Relaxed structures from a DFT study of Zr(NMe2)4 adsorbed on Si(110), with one H on each top Si atom

They can include metastable forms and reference structures, such as a clean host or a free molecule. Learned potentials proposed many of the starting structures, and made any amorphous part.

A slab (C8H48N4Si60Zr), relaxed in r2SCAN+rVV10 with the first 24 atoms held:
121
Lattice="11.531 0 0 0 10.8715 0 0 0 34" pbc="T T F"
H 0 0.874 5
H 3.844 0.874 5
H 7.687 0.874 5
H 1.922 3.203 5
H 5.766 3.203 5
H 9.609 3.203 5
H 0 6.309 5
H 3.844 6.309 5
H 7.687 6.309 5
H 1.922 8.639 5
H 5.766 8.639 5
H 9.609 8.639 5
Si 0 0 6.214
Si 3.844 0 6.214
Si 7.687 0 6.214
Si 1.922 4.077 6.214
Si 5.766 4.077 6.214
Si 9.609 4.077 6.214
Si 0 5.436 6.214
Si 3.844 5.436 6.214
Si 7.687 5.436 6.214
Si 1.922 9.513 6.214
Si 5.766 9.513 6.214
Si 9.609 9.513 6.214
Si -0.001 1.359 8.13
Si 3.842 1.358 8.13
Si 7.685 1.359 8.129
Si 1.921 2.716 8.128
Si 5.763 2.716 8.127
Si 9.607 2.717 8.129
Si -0.001 6.795 8.127
Si 3.842 6.795 8.129
Si 7.685 6.795 8.128
Si 1.921 8.155 8.13
Si 5.764 8.155 8.131
Si 9.608 8.153 8.125
Si 1.919 4.072 10.049
Si 5.763 4.073 10.046
Si 3.841 5.432 10.046
Si 7.684 5.432 10.045
Si 11.529 5.43 10.042
Si 1.918 9.515 10.05
Si 9.606 9.516 10.038
Si 3.84 0.003 10.053
Si 7.685 0.003 10.05
Si 11.527 0.003 10.052
Si 9.606 4.073 10.051
Si 5.763 9.515 10.051
Si 9.606 8.151 11.947
Si 3.84 1.361 11.976
Si 7.686 1.354 11.978
Si 11.523 1.355 11.981
Si 1.914 2.718 11.976
Si 5.764 2.719 11.969
Si 9.604 2.721 11.98
Si 3.84 6.795 11.962
Si 7.684 6.792 11.96
Si 11.525 6.791 11.955
Si 1.916 8.152 11.967
Si 5.763 8.153 11.969
Si 1.91 4.095 13.882
Si 5.761 4.092 13.877
Si 9.597 4.096 13.89
Si 3.834 5.432 13.873
Si 7.681 5.444 13.884
Si 11.518 5.442 13.877
Si 1.92 9.515 13.882
Si 5.764 9.512 13.887
Si 9.608 9.487 13.873
Si 7.693 10.846 13.886
Si 11.52 10.847 13.889
Si 3.843 10.858 13.883
H 9.614 8.559 15.046
H 11.511 0.846 15.107
H 3.84 0.857 15.1
H 7.698 0.852 15.098
H 1.919 3.22 15.095
H 5.753 3.197 15.074
H 9.593 3.215 15.099
H 3.825 6.318 15.078
H 7.693 6.338 15.085
H 11.513 6.354 15.061
H 1.928 8.636 15.093
H 5.762 8.632 15.098
H 5.621 5.533 16.545
H 11.442 3.847 16.663
H 9.262 10.156 16.684
H 7.002 4.495 16.911
H 11.467 8.921 16.962
H 0.413 5.447 17.223
H 7.805 9.385 17.325
C 6.282 5.188 17.355
H 9.193 2.937 17.524
C 11.419 4.538 17.519
C 8.859 9.585 17.535
N 9.579 8.355 17.743
H 5.372 7.688 17.807
N 10.069 4.833 17.932
C 11.002 8.567 17.896
N 6.953 6.293 17.991
H 5.654 4.618 18.06
H 11.509 7.63 18.168
H 0.462 4.061 18.329
C 9.365 3.637 18.356
Zr 8.963 6.504 18.405
H 8.918 10.252 18.412
C 6.015 7.227 18.574
H 11.231 9.299 18.685
H 8.378 3.887 18.773
H 9.916 3.094 19.139
H 6.539 8.039 19.09
H 5.356 6.744 19.311
H 8.54 8.744 20.392
N 9.124 6.726 20.456
H 9.768 4.777 20.9
C 8.791 7.967 21.119
C 9.506 5.708 21.408
H 9.632 8.344 21.722
H 7.931 7.856 21.799
H 10.379 6.016 22.004
H 8.694 5.485 22.119

A slab (C8H48N4Si60Zr), relaxed in r2SCAN+rVV10 with the first 24 atoms held:
121
Lattice="11.531 0 0 0 10.8715 0 0 0 34" pbc="T T F"
H 0 0.874 5
H 3.844 0.874 5
H 7.687 0.874 5
H 1.922 3.203 5
H 5.766 3.203 5
H 9.609 3.203 5
H 0 6.309 5
H 3.844 6.309 5
H 7.687 6.309 5
H 1.922 8.639 5
H 5.766 8.639 5
H 9.609 8.639 5
Si 0 0 6.214
Si 3.844 0 6.214
Si 7.687 0 6.214
Si 1.922 4.077 6.214
Si 5.766 4.077 6.214
Si 9.609 4.077 6.214
Si 0 5.436 6.214
Si 3.844 5.436 6.214
Si 7.687 5.436 6.214
Si 1.922 9.513 6.214
Si 5.766 9.513 6.214
Si 9.609 9.513 6.214
Si -0.001 1.359 8.129
Si 3.843 1.358 8.129
Si 7.688 1.359 8.129
Si 1.921 2.717 8.13
Si 5.765 2.716 8.125
Si 9.609 2.718 8.13
Si 0 6.795 8.129
Si 3.843 6.796 8.127
Si 7.688 6.796 8.13
Si 1.921 8.154 8.129
Si 5.765 8.154 8.13
Si 9.61 8.154 8.129
Si 0 0 10.048
Si 3.842 -0.001 10.049
Si 5.764 4.078 10.039
Si 9.61 4.078 10.05
Si 0.002 5.436 10.048
Si 3.842 5.437 10.045
Si 7.686 5.434 10.047
Si 1.921 9.512 10.049
Si 7.688 10.869 10.047
Si 1.922 4.076 10.051
Si 5.765 9.511 10.052
Si 9.609 9.509 10.05
Si 0.002 1.36 11.966
Si 3.843 1.36 11.966
Si 7.686 1.357 11.965
Si 1.923 2.725 11.979
Si 5.764 2.717 11.952
Si 9.609 2.715 11.968
Si 0.003 6.795 11.969
Si 3.841 6.796 11.964
Si 7.683 6.783 11.975
Si 9.605 8.144 11.968
Si 1.923 8.162 11.976
Si 5.766 8.15 11.972
Si 3.854 0.009 13.888
Si 1.925 4.093 13.898
Si 5.753 4.068 13.867
Si 9.61 4.077 13.883
Si 3.851 5.43 13.873
Si 7.679 5.408 13.887
Si 11.526 5.428 13.88
Si 1.929 9.535 13.89
Si 5.764 9.521 13.882
Si 9.606 9.515 13.874
Si 7.688 10.862 13.877
Si 11.523 10.862 13.874
H 3.888 0.902 15.089
H 7.695 0.867 15.089
H 11.485 0.874 15.077
H 1.933 3.209 15.105
H 5.705 3.169 15.054
H 9.624 3.199 15.095
H 3.892 6.321 15.069
H 7.68 6.287 15.097
H 11.501 6.315 15.084
H 9.607 8.647 15.092
H 1.927 8.651 15.098
H 5.765 8.651 15.1
H 2.187 0.098 16.538
H 1.868 6.449 16.594
H 7.388 3.286 16.653
H 1.369 1.635 16.816
H 0.435 4.334 17.082
H 6.462 1.886 17.199
C 1.985 0.872 17.295
H 6.522 5.61 17.32
H 3.428 6.569 17.412
C 6.81 2.877 17.497
C 2.4 6.22 17.529
H 4.427 10.592 17.599
N 3.206 1.44 17.807
N 5.698 3.724 17.846
N 2.369 4.811 17.835
C 1.016 4.325 18.018
H 1.386 0.391 18.086
C 6.114 5.069 18.187
H 7.514 2.76 18.338
Zr 3.738 3.367 18.343
H 1.926 6.814 18.325
C 4.066 0.42 18.371
H 1.015 3.287 18.382
H 5.264 5.655 18.565
H 4.954 0.866 18.838
H 0.462 4.922 18.758
H 6.88 5.074 18.978
H 3.555 10.699 19.145
N 3.813 3.42 20.412
H 5.729 2.562 20.506
H 1.94 4.324 20.706
C 4.927 2.895 21.171
C 2.773 3.918 21.284
H 4.635 2.039 21.8
H 5.353 3.657 21.843
H 2.373 3.131 21.941
H 3.144 4.723 21.938

A slab (C8H48N4Si60Zr), relaxed in r2SCAN+rVV10 with the first 24 atoms held:
121
Lattice="11.531 0 0 0 10.8715 0 0 0 34" pbc="T T F"
H 0 0.874 5
H 3.844 0.874 5
H 7.687 0.874 5
H 1.922 3.203 5
H 5.766 3.203 5
H 9.609 3.203 5
H 0 6.309 5
H 3.844 6.309 5
H 7.687 6.309 5
H 1.922 8.639 5
H 5.766 8.639 5
H 9.609 8.639 5
Si 0 0 6.214
Si 3.844 0 6.214
Si 7.687 0 6.214
Si 1.922 4.077 6.214
Si 5.766 4.077 6.214
Si 9.609 4.077 6.214
Si 0 5.436 6.214
Si 3.844 5.436 6.214
Si 7.687 5.436 6.214
Si 1.922 9.513 6.214
Si 5.766 9.513 6.214
Si 9.609 9.513 6.214
Si 0 1.36 8.128
Si 3.843 1.36 8.129
Si 7.687 1.36 8.128
Si 1.921 2.718 8.129
Si 5.765 2.718 8.13
Si 9.609 2.718 8.129
Si 0 6.796 8.128
Si 3.843 6.795 8.128
Si 7.687 6.795 8.127
Si 1.922 8.155 8.129
Si 5.765 8.154 8.127
Si 9.609 8.155 8.129
Si 7.687 0.005 10.049
Si 11.529 0.002 10.048
Si 9.611 4.076 10.049
Si 0 5.436 10.047
Si 3.842 5.434 10.046
Si 7.688 5.434 10.044
Si 1.921 9.516 10.047
Si 5.765 9.516 10.043
Si 9.607 9.516 10.048
Si 3.843 0.003 10.05
Si 1.92 4.075 10.051
Si 5.765 4.077 10.05
Si 3.845 1.359 11.974
Si 7.687 1.365 11.97
Si 11.528 1.353 11.974
Si 1.918 2.714 11.972
Si 5.764 2.724 11.976
Si 9.611 2.724 11.975
Si 3.842 6.796 11.962
Si 7.688 6.796 11.958
Si 11.528 6.799 11.964
Si 1.921 8.155 11.964
Si 5.765 8.153 11.957
Si 9.607 8.16 11.969
Si 1.916 4.087 13.878
Si 5.761 4.097 13.887
Si 9.605 4.097 13.887
Si 0 5.438 13.878
Si 3.834 5.433 13.875
Si 7.681 5.442 13.876
Si 1.928 9.514 13.88
Si 5.773 9.515 13.867
Si 9.601 9.517 13.89
Si 0.002 10.852 13.887
Si 3.849 10.857 13.882
Si 7.685 10.867 13.877
H 0.019 0.871 15.089
H 3.852 0.854 15.099
H 7.664 0.874 15.088
H 1.917 3.219 15.096
H 5.765 3.227 15.104
H 9.608 3.215 15.096
H 0.014 6.327 15.082
H 3.815 6.313 15.083
H 7.672 6.343 15.068
H 1.944 8.629 15.085
H 5.792 8.627 15.067
H 9.565 8.628 15.094
H 11.462 9.117 16.509
H 9.634 10.833 16.536
H 5.459 7.022 16.585
H 9.391 6.376 16.77
H 8.916 4.729 17.209
H 5.413 9.494 17.221
H 10.605 5.253 17.388
C 9.558 5.574 17.507
H 6.529 5.956 17.509
C 5.893 6.843 17.581
C 11.282 8.987 17.588
C 9.534 10.622 17.613
H 0.016 7.957 17.845
N 9.909 9.267 17.941
H 8.49 10.818 17.883
H 10.159 0.486 18.142
N 6.649 7.979 18.054
H 0.45 9.656 18.112
C 5.817 9.156 18.188
H 5.054 6.6 18.254
H 6.384 9.99 18.616
N 9.276 6.039 18.847
Zr 8.575 7.962 18.828
H 4.958 8.973 18.852
H 8.902 4.14 19.693
H 10.57 4.71 19.857
C 9.519 5.037 19.855
H 9.288 5.434 20.844
N 8.386 8.634 20.759
H 9.932 10.042 20.834
H 6.731 7.357 20.994
C 9.13 9.653 21.463
C 7.296 8.108 21.556
H 8.486 10.497 21.757
H 6.588 8.898 21.855
H 9.582 9.261 22.386
H 7.658 7.629 22.477

A slab (C8H48N4Si60Zr), relaxed in r2SCAN+rVV10 with the first 24 atoms held:
121
Lattice="11.531 0 0 0 10.8715 0 0 0 34" pbc="T T F"
H 0 0.874 5
H 3.844 0.874 5
H 7.687 0.874 5
H 1.922 3.203 5
H 5.766 3.203 5
H 9.609 3.203 5
H 0 6.309 5
H 3.844 6.309 5
H 7.687 6.309 5
H 1.922 8.639 5
H 5.766 8.639 5
H 9.609 8.639 5
Si 0 0 6.214
Si 3.844 0 6.214
Si 7.687 0 6.214
Si 1.922 4.077 6.214
Si 5.766 4.077 6.214
Si 9.609 4.077 6.214
Si 0 5.436 6.214
Si 3.844 5.436 6.214
Si 7.687 5.436 6.214
Si 1.922 9.513 6.214
Si 5.766 9.513 6.214
Si 9.609 9.513 6.214
Si 0.001 1.361 8.126
Si 3.843 1.359 8.13
Si 7.687 1.359 8.129
Si 1.922 2.719 8.13
Si 5.765 2.717 8.128
Si 9.609 2.718 8.129
Si 0 6.794 8.129
Si 3.844 6.795 8.128
Si 7.687 6.796 8.126
Si 1.922 8.154 8.13
Si 5.765 8.155 8.13
Si 9.61 8.154 8.128
Si 0.001 0.004 10.044
Si 7.689 0.001 10.049
Si 5.766 4.074 10.049
Si 0 5.435 10.048
Si 3.844 5.435 10.045
Si 7.687 5.434 10.04
Si 1.921 9.513 10.049
Si 5.764 9.517 10.049
Si 9.611 9.515 10.045
Si 3.84 0.002 10.052
Si 1.922 4.077 10.05
Si 9.609 4.075 10.05
Si 0.002 1.362 11.963
Si 3.839 1.358 11.976
Si 7.691 1.353 11.974
Si 1.921 2.729 11.979
Si 5.766 2.708 11.967
Si 9.609 2.72 11.975
Si 3.844 6.797 11.961
Si 7.689 6.798 11.952
Si 11.529 6.793 11.966
Si 1.919 8.154 11.97
Si 5.766 8.155 11.966
Si 9.611 8.157 11.963
Si 1.919 4.104 13.894
Si 5.766 4.081 13.869
Si 9.606 4.091 13.887
Si 3.854 5.433 13.872
Si 7.681 5.43 13.857
Si 11.521 5.444 13.891
Si 1.919 9.516 13.887
Si 5.767 9.516 13.883
Si 9.615 9.513 13.884
Si 0.002 10.866 13.872
Si 3.843 10.857 13.886
Si 7.692 10.856 13.888
H 7.652 6.331 15.046
H 0.005 0.898 15.062
H 3.843 0.859 15.101
H 7.69 0.861 15.1
H 1.933 3.222 15.101
H 5.771 3.218 15.091
H 9.594 3.22 15.103
H 3.895 6.322 15.073
H 11.485 6.343 15.088
H 1.91 8.634 15.096
H 5.767 8.639 15.096
H 9.63 8.619 15.082
H 1.941 6.053 16.379
H 9.933 10.676 16.637
H 0.125 4.371 16.687
H 9.221 6.812 16.863
H 0.93 10.403 16.973
H 7.572 7.22 17.346
H 8.149 5.542 17.458
C 1.845 6.275 17.453
C 8.439 6.595 17.61
H 2.143 7.319 17.591
C 9.809 10.256 17.648
C 0.099 4.671 17.748
H 8.864 9.706 17.663
N 0.502 6.048 17.93
H 2.579 5.645 17.979
N 10.907 9.396 18.018
C 0.645 10.09 17.989
H 10.612 4.511 18.114
H 9.713 0.242 18.334
H 0.765 3.978 18.287
H 1.45 9.449 18.369
H 0.629 0.123 18.618
Zr 10.857 7.494 18.835
N 8.922 6.848 18.95
H 7.63 5.504 19.942
H 7.041 7.17 19.852
C 7.947 6.558 19.97
N 0.063 7.701 20.744
H 1.054 5.857 20.857
H 10.781 9.628 20.945
H 8.366 6.758 20.957
C 0.891 6.754 21.459
C 11.387 8.914 21.509
H 1.877 7.18 21.704
H 0.809 9.406 21.758
H 0.429 6.446 22.408
H 10.87 8.711 22.459
